Relaxed structures from a DFT study of HCl adsorbed on Mo(110) precovered with 8.9 Cl per nm²

They can include metastable forms and reference structures, such as a clean host or a free molecule. Learned potentials proposed many of the starting structures, and made any amorphous part.

A slab (Cl11HMo64), relaxed in rev-vdW-DF2 with the first 32 atoms held:
76
Lattice="10.9074 0 0 -3.6358 10.2836 0 0 0 25" pbc="T T F"
Mo 0 0 6
Mo 2.727 0 6
Mo 5.454 0 6
Mo 8.181 0 6
Mo -0.909 2.571 6
Mo 1.818 2.571 6
Mo 4.545 2.571 6
Mo 7.272 2.571 6
Mo -1.818 5.142 6
Mo 0.909 5.142 6
Mo 3.636 5.142 6
Mo 6.363 5.142 6
Mo -2.727 7.713 6
Mo 0 7.713 6
Mo 2.727 7.713 6
Mo 5.454 7.713 6
Mo 0.909 1.285 8.226
Mo 3.636 1.285 8.226
Mo 6.363 1.285 8.226
Mo 9.089 1.285 8.226
Mo 0 3.856 8.226
Mo 2.727 3.856 8.226
Mo 5.454 3.856 8.226
Mo 8.181 3.856 8.226
Mo -0.909 6.427 8.226
Mo 1.818 6.427 8.226
Mo 4.545 6.427 8.226
Mo 7.272 6.427 8.226
Mo -1.818 8.998 8.226
Mo 0.909 8.998 8.226
Mo 3.636 8.998 8.226
Mo 6.363 8.998 8.226
Mo 5.455 -0.001 10.438
Mo -0.894 2.572 10.429
Mo 7.285 2.562 10.446
Mo -1.815 5.141 10.439
Mo 3.62 5.153 10.416
Mo 0.014 7.704 10.397
Mo 4.547 10.267 10.426
Mo 2.707 0.025 10.503
Mo 10.891 0.01 10.518
Mo 1.817 2.566 10.478
Mo 4.544 2.561 10.491
Mo 6.374 5.143 10.491
Mo 0.926 5.164 10.466
Mo 2.71 7.69 10.465
Mo 5.457 7.714 10.479
Mo 8.151 7.723 10.503
Mo -0.039 3.812 12.498
Mo 3.666 9.052 12.499
Mo 3.656 1.268 12.62
Mo 9.091 1.279 12.63
Mo 5.397 3.897 12.564
Mo 7.298 6.412 12.62
Mo -0.889 6.474 12.645
Mo -1.771 8.964 12.551
Mo 0.873 8.968 12.644
Mo 6.399 1.333 12.66
Mo 8.151 3.805 12.668
Mo 2.767 3.879 12.672
Mo 1.821 6.428 12.663
Mo 4.54 6.39 12.663
Mo 0.858 1.306 12.871
Mo 6.326 9.035 12.876
Cl 4.965 0.264 14.537
Cl 8.684 5.518 14.535
Cl 2.531 2.265 14.595
Cl -0.64 2.478 14.58
Cl 6.529 3.099 14.608
Cl 3.074 5.529 14.648
Cl 5.978 7.133 14.595
Cl 0.512 7.363 14.604
Cl 4.717 10.041 14.595
Cl -2.805 9.694 14.658
H 1.381 5.081 16.41
Cl 0.52 4.662 17.287

A slab (Cl11HMo64), relaxed in rev-vdW-DF2 with the first 32 atoms held:
76
Lattice="10.9074 0 0 -3.6358 10.2836 0 0 0 25" pbc="T T F"
Mo 0 0 6
Mo 2.727 0 6
Mo 5.454 0 6
Mo 8.181 0 6
Mo -0.909 2.571 6
Mo 1.818 2.571 6
Mo 4.545 2.571 6
Mo 7.272 2.571 6
Mo -1.818 5.142 6
Mo 0.909 5.142 6
Mo 3.636 5.142 6
Mo 6.363 5.142 6
Mo -2.727 7.713 6
Mo 0 7.713 6
Mo 2.727 7.713 6
Mo 5.454 7.713 6
Mo 0.909 1.285 8.226
Mo 3.636 1.285 8.226
Mo 6.363 1.285 8.226
Mo 9.089 1.285 8.226
Mo 0 3.856 8.226
Mo 2.727 3.856 8.226
Mo 5.454 3.856 8.226
Mo 8.181 3.856 8.226
Mo -0.909 6.427 8.226
Mo 1.818 6.427 8.226
Mo 4.545 6.427 8.226
Mo 7.272 6.427 8.226
Mo -1.818 8.998 8.226
Mo 0.909 8.998 8.226
Mo 3.636 8.998 8.226
Mo 6.363 8.998 8.226
Mo -0.895 2.571 10.429
Mo 3.62 5.154 10.409
Mo 0.015 7.701 10.408
Mo 5.465 7.715 10.45
Mo 4.529 10.282 10.426
Mo -0.008 0.018 10.481
Mo 2.707 0.026 10.502
Mo 4.562 2.545 10.503
Mo 1.814 2.572 10.466
Mo 7.278 2.552 10.482
Mo 6.366 5.146 10.489
Mo 9.08 5.14 10.452
Mo 0.918 5.168 10.468
Mo 2.721 7.685 10.465
Mo 8.178 7.707 10.489
Mo 1.82 10.279 10.468
Mo -0.049 3.81 12.503
Mo 3.685 9.045 12.503
Mo 3.634 1.287 12.608
Mo 9.088 1.281 12.643
Mo 8.148 3.826 12.644
Mo 5.402 3.887 12.559
Mo -1.763 8.964 12.557
Mo 0.886 8.972 12.639
Mo 6.394 9.026 12.639
Mo 2.759 3.886 12.651
Mo 1.813 6.433 12.66
Mo 4.547 6.396 12.669
Mo 7.272 6.426 12.65
Mo -0.906 6.46 12.671
Mo 0.854 1.298 12.876
Mo 6.416 1.272 12.88
Cl 7.907 0.086 14.592
Cl 4.775 0.257 14.578
Cl 2.49 2.313 14.576
Cl -0.649 2.472 14.578
Cl 6.45 3.131 14.649
Cl 3.129 5.552 14.601
Cl 8.625 5.559 14.58
Cl 0.509 7.3 14.635
Cl 5.918 7.295 14.579
Cl -2.81 9.721 14.647
H 0.643 5.565 16.404
Cl 0.59 4.606 17.278

A slab (Cl11HMo64), relaxed in rev-vdW-DF2 with the first 32 atoms held:
76
Lattice="10.9074 0 0 -3.6358 10.2836 0 0 0 25" pbc="T T F"
Mo 0 0 6
Mo 2.727 0 6
Mo 5.454 0 6
Mo 8.181 0 6
Mo -0.909 2.571 6
Mo 1.818 2.571 6
Mo 4.545 2.571 6
Mo 7.272 2.571 6
Mo -1.818 5.142 6
Mo 0.909 5.142 6
Mo 3.636 5.142 6
Mo 6.363 5.142 6
Mo -2.727 7.713 6
Mo 0 7.713 6
Mo 2.727 7.713 6
Mo 5.454 7.713 6
Mo 0.909 1.285 8.226
Mo 3.636 1.285 8.226
Mo 6.363 1.285 8.226
Mo 9.089 1.285 8.226
Mo 0 3.856 8.226
Mo 2.727 3.856 8.226
Mo 5.454 3.856 8.226
Mo 8.181 3.856 8.226
Mo -0.909 6.427 8.226
Mo 1.818 6.427 8.226
Mo 4.545 6.427 8.226
Mo 7.272 6.427 8.226
Mo -1.818 8.998 8.226
Mo 0.909 8.998 8.226
Mo 3.636 8.998 8.226
Mo 6.363 8.998 8.226
Mo 5.451 0.017 10.426
Mo 8.18 0.001 10.438
Mo 9.985 2.58 10.397
Mo 0.906 5.142 10.439
Mo 6.379 5.13 10.416
Mo -0.015 7.712 10.429
Mo 2.713 7.722 10.445
Mo 1.848 2.561 10.503
Mo 4.542 2.57 10.479
Mo 7.288 2.593 10.465
Mo 3.624 5.14 10.491
Mo 9.072 5.12 10.467
Mo -2.726 7.717 10.478
Mo 5.455 7.722 10.491
Mo -3.616 10.259 10.503
Mo -0.893 10.274 10.518
Mo 6.332 1.233 12.5
Mo -0.871 6.473 12.499
Mo 0.862 1.32 12.551
Mo 9.126 1.317 12.644
Mo -0.02 3.809 12.645
Mo 2.7 3.873 12.619
Mo 4.601 6.387 12.564
Mo 0.909 9.006 12.632
Mo 6.342 9.016 12.62
Mo 5.46 3.894 12.663
Mo 8.177 3.856 12.664
Mo 7.231 6.404 12.673
Mo 1.849 6.481 12.667
Mo 3.6 8.949 12.657
Mo 3.672 1.25 12.877
Mo -1.766 8.979 12.87
Cl 1.313 4.769 14.533
Cl 5.03 10.02 14.534
Cl 5.278 0.245 14.597
Cl 9.488 2.92 14.605
Cl 4.019 3.153 14.596
Cl 6.925 4.754 14.649
Cl 3.469 7.184 14.609
Cl -0.27 7.807 14.58
Cl 7.467 8.019 14.596
Cl 1.895 0.59 14.658
H 8.622 5.211 16.398
Cl -1.434 5.643 17.277

A slab (Cl11HMo64), relaxed in rev-vdW-DF2 with the first 32 atoms held:
76
Lattice="10.9074 0 0 -3.6358 10.2836 0 0 0 25" pbc="T T F"
Mo 0 0 6
Mo 2.727 0 6
Mo 5.454 0 6
Mo 8.181 0 6
Mo -0.909 2.571 6
Mo 1.818 2.571 6
Mo 4.545 2.571 6
Mo 7.272 2.571 6
Mo -1.818 5.142 6
Mo 0.909 5.142 6
Mo 3.636 5.142 6
Mo 6.363 5.142 6
Mo -2.727 7.713 6
Mo 0 7.713 6
Mo 2.727 7.713 6
Mo 5.454 7.713 6
Mo 0.909 1.285 8.226
Mo 3.636 1.285 8.226
Mo 6.363 1.285 8.226
Mo 9.089 1.285 8.226
Mo 0 3.856 8.226
Mo 2.727 3.856 8.226
Mo 5.454 3.856 8.226
Mo 8.181 3.856 8.226
Mo -0.909 6.427 8.226
Mo 1.818 6.427 8.226
Mo 4.545 6.427 8.226
Mo 7.272 6.427 8.226
Mo -1.818 8.998 8.226
Mo 0.909 8.998 8.226
Mo 3.636 8.998 8.226
Mo 6.363 8.998 8.226
Mo 5.44 0.009 10.445
Mo 4.541 2.587 10.427
Mo 7.272 2.572 10.438
Mo 9.077 5.15 10.395
Mo -0.003 7.713 10.437
Mo 5.47 7.702 10.418
Mo -0.924 10.281 10.427
Mo 0.001 0.006 10.476
Mo 8.181 0.01 10.491
Mo -0.891 2.547 10.503
Mo 1.831 2.56 10.52
Mo 0.939 5.132 10.504
Mo 3.63 5.14 10.477
Mo 6.377 5.165 10.466
Mo 2.716 7.711 10.491
Mo 8.163 7.691 10.466
Mo 5.423 3.805 12.5
Mo -1.781 9.046 12.498
Mo 3.632 1.298 12.628
Mo 9.07 1.298 12.624
Mo -0.048 3.893 12.552
Mo 8.215 3.886 12.646
Mo -0.927 6.382 12.645
Mo 1.792 6.445 12.621
Mo 3.688 8.961 12.565
Mo 6.327 1.243 12.656
Mo 7.277 6.421 12.658
Mo 4.548 6.474 12.675
Mo 6.318 8.98 12.674
Mo 0.936 9.053 12.663
Mo 0.963 1.266 12.854
Mo 2.771 3.831 12.878
Cl 7.759 2.309 14.542
Cl 0.404 7.342 14.538
Cl 2.443 0.086 14.591
Cl 10.184 0.298 14.621
Cl 4.368 2.815 14.597
Cl 8.583 5.498 14.604
Cl 3.107 5.726 14.599
Cl 6.019 7.308 14.614
Cl 2.544 9.765 14.597
Cl 0.983 3.158 14.655
H 5.203 9.799 16.617
Cl 4.637 9.203 17.62

A slab (Cl10Mo64), relaxed in rev-vdW-DF2 with the first 32 atoms held:
74
Lattice="10.9074 0 0 -3.6358 10.2836 0 0 0 25" pbc="T T F"
Mo 0 0 6
Mo 2.727 0 6
Mo 5.454 0 6
Mo 8.181 0 6
Mo -0.909 2.571 6
Mo 1.818 2.571 6
Mo 4.545 2.571 6
Mo 7.272 2.571 6
Mo -1.818 5.142 6
Mo 0.909 5.142 6
Mo 3.636 5.142 6
Mo 6.363 5.142 6
Mo -2.727 7.713 6
Mo 0 7.713 6
Mo 2.727 7.713 6
Mo 5.454 7.713 6
Mo 0.909 1.285 8.226
Mo 3.636 1.285 8.226
Mo 6.363 1.285 8.226
Mo 9.089 1.285 8.226
Mo 0 3.856 8.226
Mo 2.727 3.856 8.226
Mo 5.454 3.856 8.226
Mo 8.181 3.856 8.226
Mo -0.909 6.427 8.226
Mo 1.818 6.427 8.226
Mo 4.545 6.427 8.226
Mo 7.272 6.427 8.226
Mo -1.818 8.998 8.226
Mo 0.909 8.998 8.226
Mo 3.636 8.998 8.226
Mo 6.363 8.998 8.226
Mo 8.165 0 10.428
Mo -0.894 2.57 10.428
Mo 3.621 5.153 10.408
Mo 0.015 7.701 10.408
Mo -0.007 0.018 10.481
Mo 2.709 0.026 10.503
Mo 4.562 2.545 10.503
Mo 1.815 2.572 10.466
Mo 7.278 2.553 10.481
Mo 6.365 5.148 10.488
Mo 9.079 5.14 10.451
Mo 0.917 5.168 10.467
Mo 2.719 7.687 10.467
Mo 5.464 7.715 10.451
Mo 8.178 7.707 10.489
Mo 1.821 10.282 10.466
Mo -0.048 3.809 12.503
Mo 3.684 9.045 12.503
Mo 3.636 1.286 12.608
Mo 9.089 1.286 12.641
Mo 8.151 3.83 12.636
Mo 2.758 3.885 12.65
Mo 5.403 3.888 12.559
Mo -1.767 8.966 12.559
Mo 0.878 8.969 12.649
Mo 6.392 9.025 12.637
Mo 1.818 6.428 12.657
Mo 4.547 6.395 12.672
Mo 7.272 6.427 12.653
Mo -0.911 6.46 12.672
Mo 0.855 1.3 12.878
Mo 6.417 1.271 12.878
Cl 7.91 0.088 14.592
Cl 4.778 0.258 14.58
Cl 2.494 2.312 14.58
Cl -0.639 2.482 14.592
Cl 3.121 5.55 14.605
Cl 8.628 5.56 14.582
Cl 0.516 7.306 14.605
Cl 5.916 7.294 14.583
Cl 6.443 3.131 14.652
Cl -2.81 9.723 14.651
